Relaxed structures from a DFT study of thiophene adsorbed on Si(100)-(2×1), with one Cl on each dimer atom

They can include metastable forms and reference structures, such as a clean host or a free molecule. Learned potentials proposed many of the starting structures, and made any amorphous part.

A slab (C4Cl8H20SSi56), relaxed in r2SCAN+rVV10 with the first 32 atoms held:
89
Lattice="10.8715 0 0 0 10.8715 0 0 0 32" pbc="T T F"
H 0.805 0.805 5.004
H 6.24 0.804 5
H 1.913 1.913 5.004
H 7.35 1.914 5
H 3.523 3.523 5.004
H 8.958 3.522 5
H 4.63 4.63 5.004
H 10.068 4.632 5
H 0.804 6.24 5
H 6.241 6.241 5.004
H 7.348 7.348 5.004
H 1.914 7.35 5
H 3.522 8.958 5
H 8.959 8.959 5.004
H 4.632 10.068 5
H 10.066 10.066 5.004
Si 0 0 5.927
Si 5.436 0 5.927
Si 2.718 2.718 5.927
Si 8.154 2.718 5.927
Si 0 5.436 5.927
Si 5.436 5.436 5.927
Si 2.718 8.154 5.927
Si 8.154 8.154 5.927
Si 4.077 1.359 7.286
Si 9.513 1.359 7.286
Si 1.359 4.077 7.286
Si 6.795 4.077 7.286
Si 4.077 6.795 7.286
Si 9.513 6.795 7.286
Si 1.359 9.513 7.286
Si 6.795 9.513 7.286
Si 8.132 0.022 8.643
Si 5.458 2.696 8.643
Si 10.85 2.74 8.643
Si 8.175 5.415 8.643
Si 2.697 5.457 8.643
Si 0.022 8.132 8.642
Si 5.414 8.176 8.643
Si 2.74 10.85 8.643
Si 1.36 1.359 9.922
Si 4.078 4.077 9.923
Si 6.794 6.795 9.923
Si 9.512 9.512 9.921
Si 6.794 1.359 10.078
Si 9.512 4.077 10.077
Si 1.36 6.795 10.077
Si 4.077 9.513 10.078
Si 2.72 2.717 11.244
Si 5.436 5.435 11.247
Si 8.153 8.155 11.243
Si 0 10.87 11.243
Si 5.436 0 11.476
Si 8.152 2.718 11.473
Si 0 5.437 11.472
Si 2.719 8.154 11.475
Si 9.577 1.292 12.721
Si 4.012 1.425 12.728
Si 1.425 4.011 12.721
Si 6.731 4.143 12.728
Si 4.143 6.73 12.728
Si 9.446 6.861 12.721
Si 6.86 9.447 12.727
Si 1.294 9.578 12.725
Si 2.212 0.506 13.937
Si 0.5 2.216 13.932
Si 4.933 3.223 13.94
Si 3.219 4.932 13.937
Si 7.657 5.937 13.943
Si 5.943 7.647 13.94
Si 10.368 8.656 13.934
Si 8.659 10.368 13.937
Cl 2.702 0.012 15.877
Cl 5.43 2.732 15.878
Cl 10.861 2.727 15.859
Cl 2.706 5.425 15.872
Cl 8.168 5.454 15.875
Cl 5.446 8.143 15.877
Cl 10.854 8.144 15.867
Cl 8.168 10.866 15.875
H 1.171 4.119 18.546
H 1.135 6.751 18.529
C 0.325 4.76 18.735
C 0.275 6.127 18.731
C 9.853 6.625 19.025
S 9.668 4.084 19.098
H 9.601 7.676 19.066
C 8.945 5.627 19.247
H 7.896 5.714 19.484

A slab (C4Cl8H20SSi56), relaxed in r2SCAN+rVV10 with the first 32 atoms held:
89
Lattice="10.8715 0 0 0 10.8715 0 0 0 32" pbc="T T F"
H 0.805 0.805 5.004
H 6.24 0.804 5
H 1.913 1.913 5.004
H 7.35 1.914 5
H 3.523 3.523 5.004
H 8.958 3.522 5
H 4.63 4.63 5.004
H 10.068 4.632 5
H 0.804 6.24 5
H 6.241 6.241 5.004
H 7.348 7.348 5.004
H 1.914 7.35 5
H 3.522 8.958 5
H 8.959 8.959 5.004
H 4.632 10.068 5
H 10.066 10.066 5.004
Si 0 0 5.927
Si 5.436 0 5.927
Si 2.718 2.718 5.927
Si 8.154 2.718 5.927
Si 0 5.436 5.927
Si 5.436 5.436 5.927
Si 2.718 8.154 5.927
Si 8.154 8.154 5.927
Si 4.077 1.359 7.286
Si 9.513 1.359 7.286
Si 1.359 4.077 7.286
Si 6.795 4.077 7.286
Si 4.077 6.795 7.286
Si 9.513 6.795 7.286
Si 1.359 9.513 7.286
Si 6.795 9.513 7.286
Si 8.132 0.021 8.643
Si 5.458 2.696 8.642
Si 10.85 2.74 8.642
Si 8.175 5.415 8.643
Si 2.696 5.458 8.642
Si 0.022 8.132 8.643
Si 5.414 8.176 8.642
Si 2.74 10.85 8.643
Si 1.359 1.359 9.921
Si 4.077 4.077 9.921
Si 6.795 6.796 9.922
Si 9.512 9.512 9.922
Si 6.794 1.358 10.076
Si 9.513 4.077 10.076
Si 1.36 6.795 10.077
Si 4.077 9.512 10.077
Si 2.719 2.718 11.241
Si 5.435 5.437 11.242
Si 8.154 8.153 11.246
Si 0.001 10.87 11.243
Si 8.153 2.718 11.471
Si 0 5.437 11.473
Si 2.718 8.153 11.476
Si 5.436 10.87 11.474
Si 9.578 1.294 12.72
Si 4.011 1.423 12.722
Si 1.426 4.013 12.72
Si 6.728 4.143 12.718
Si 4.143 6.729 12.727
Si 9.446 6.858 12.727
Si 6.859 9.446 12.727
Si 1.293 9.577 12.727
Si 2.213 0.506 13.936
Si 0.503 2.217 13.93
Si 4.934 3.22 13.931
Si 3.223 4.93 13.936
Si 7.652 5.931 13.941
Si 5.944 7.645 13.94
Si 10.366 8.656 13.939
Si 8.657 10.37 13.936
Cl 2.708 0.015 15.875
Cl 8.162 0.011 15.87
Cl 5.448 2.733 15.862
Cl 10.863 2.725 15.858
Cl 2.729 5.421 15.874
Cl 8.144 5.415 15.869
Cl 5.449 8.14 15.878
Cl 10.859 8.161 15.877
H 9.371 1.609 18.399
H 6.748 1.585 18.625
C 8.768 2.472 18.646
C 7.405 2.431 18.754
C 9.293 3.765 18.893
H 10.346 4.011 18.858
S 6.765 3.965 19.156
C 8.318 4.679 19.186
H 8.428 5.728 19.413

A slab (C4Cl8H20SSi56), relaxed in r2SCAN+rVV10 with the first 32 atoms held:
89
Lattice="10.8715 0 0 0 10.8715 0 0 0 32" pbc="T T F"
H 0.805 0.805 5.004
H 6.24 0.804 5
H 1.913 1.913 5.004
H 7.35 1.914 5
H 3.523 3.523 5.004
H 8.958 3.522 5
H 4.63 4.63 5.004
H 10.068 4.632 5
H 0.804 6.24 5
H 6.241 6.241 5.004
H 7.348 7.348 5.004
H 1.914 7.35 5
H 3.522 8.958 5
H 8.959 8.959 5.004
H 4.632 10.068 5
H 10.066 10.066 5.004
Si 0 0 5.927
Si 5.436 0 5.927
Si 2.718 2.718 5.927
Si 8.154 2.718 5.927
Si 0 5.436 5.927
Si 5.436 5.436 5.927
Si 2.718 8.154 5.927
Si 8.154 8.154 5.927
Si 4.077 1.359 7.286
Si 9.513 1.359 7.286
Si 1.359 4.077 7.286
Si 6.795 4.077 7.286
Si 4.077 6.795 7.286
Si 9.513 6.795 7.286
Si 1.359 9.513 7.286
Si 6.795 9.513 7.286
Si 8.132 0.023 8.643
Si 5.458 2.696 8.643
Si 10.849 2.74 8.642
Si 8.175 5.415 8.642
Si 2.697 5.458 8.643
Si 0.022 8.133 8.643
Si 5.414 8.176 8.642
Si 2.74 10.85 8.642
Si 1.36 1.36 9.921
Si 4.078 4.077 9.922
Si 6.794 6.795 9.922
Si 9.512 9.514 9.922
Si 6.794 1.36 10.078
Si 9.511 4.077 10.076
Si 1.359 6.796 10.076
Si 4.078 9.514 10.077
Si 0 0.003 11.242
Si 2.719 2.718 11.243
Si 5.436 5.437 11.245
Si 8.152 8.155 11.243
Si 5.435 0.002 11.476
Si 8.152 2.719 11.475
Si 0 5.436 11.471
Si 2.719 8.155 11.472
Si 9.578 1.295 12.724
Si 4.011 1.427 12.728
Si 1.425 4.012 12.719
Si 6.728 4.143 12.728
Si 4.141 6.729 12.725
Si 9.447 6.861 12.721
Si 6.86 9.448 12.726
Si 1.295 9.581 12.721
Si 2.212 0.505 13.937
Si 0.503 2.217 13.935
Si 4.927 3.228 13.941
Si 3.213 4.938 13.94
Si 7.652 5.941 13.937
Si 5.939 7.649 13.938
Si 10.371 8.658 13.93
Si 8.66 10.367 13.936
Cl 2.705 0.008 15.874
Cl 0.02 2.734 15.868
Cl 5.423 2.734 15.879
Cl 2.698 5.44 15.866
Cl 8.162 5.448 15.872
Cl 0.005 8.146 15.858
Cl 5.442 8.142 15.876
Cl 8.169 10.862 15.875
H 9.743 6.687 18.444
H 9.915 4.07 18.676
C 10.649 6.151 18.69
C 10.71 4.788 18.801
C 1.029 6.771 18.932
H 1.194 7.839 18.894
S 1.417 4.266 19.201
C 2.014 5.868 19.223
H 3.052 6.057 19.446

A slab (C4Cl8H20SSi56), relaxed in r2SCAN+rVV10 with the first 32 atoms held:
89
Lattice="10.8715 0 0 0 10.8715 0 0 0 32" pbc="T T F"
H 0.805 0.805 5.004
H 6.24 0.804 5
H 1.913 1.913 5.004
H 7.35 1.914 5
H 3.523 3.523 5.004
H 8.958 3.522 5
H 4.63 4.63 5.004
H 10.068 4.632 5
H 0.804 6.24 5
H 6.241 6.241 5.004
H 7.348 7.348 5.004
H 1.914 7.35 5
H 3.522 8.958 5
H 8.959 8.959 5.004
H 4.632 10.068 5
H 10.066 10.066 5.004
Si 0 0 5.927
Si 5.436 0 5.927
Si 2.718 2.718 5.927
Si 8.154 2.718 5.927
Si 0 5.436 5.927
Si 5.436 5.436 5.927
Si 2.718 8.154 5.927
Si 8.154 8.154 5.927
Si 4.077 1.359 7.286
Si 9.513 1.359 7.286
Si 1.359 4.077 7.286
Si 6.795 4.077 7.286
Si 4.077 6.795 7.286
Si 9.513 6.795 7.286
Si 1.359 9.513 7.286
Si 6.795 9.513 7.286
Si 8.132 0.022 8.643
Si 5.457 2.696 8.642
Si 10.851 2.739 8.643
Si 8.176 5.414 8.642
Si 2.697 5.458 8.643
Si 0.022 8.132 8.642
Si 5.414 8.176 8.643
Si 2.74 10.85 8.643
Si 1.361 1.359 9.922
Si 4.077 4.077 9.922
Si 6.795 6.795 9.922
Si 9.514 9.513 9.921
Si 6.794 1.359 10.076
Si 9.514 4.077 10.076
Si 1.361 6.796 10.077
Si 4.077 9.513 10.078
Si 0.002 -0.001 11.243
Si 2.72 2.718 11.245
Si 5.436 5.436 11.245
Si 8.154 8.155 11.243
Si 5.436 0 11.475
Si 8.155 2.718 11.471
Si 0.002 5.436 11.472
Si 2.719 8.154 11.476
Si 9.58 1.294 12.719
Si 4.011 1.424 12.728
Si 1.425 4.011 12.724
Si 6.731 4.142 12.723
Si 4.143 6.729 12.727
Si 9.45 6.862 12.721
Si 6.861 9.447 12.725
Si 1.296 9.58 12.727
Si 2.21 0.509 13.941
Si 0.498 2.219 13.938
Si 4.936 3.221 13.938
Si 3.222 4.93 13.939
Si 7.655 5.939 13.932
Si 5.943 7.649 13.937
Si 10.368 8.658 13.936
Si 8.66 10.37 13.932
Cl 2.702 0.017 15.88
Cl 8.178 0.015 15.865
Cl 5.442 2.726 15.873
Cl 10.859 2.726 15.862
Cl 2.726 5.423 15.877
Cl 8.165 5.432 15.861
Cl 5.452 8.143 15.876
Cl 10.859 8.163 15.874
H 7.259 3.778 18.386
H 7.53 1.18 18.724
C 8.184 3.287 18.652
C 8.296 1.933 18.817
H 9.537 5.034 18.788
C 9.411 3.963 18.869
S 9.893 1.486 19.237
C 10.43 3.109 19.197
H 0.588 3.346 19.41
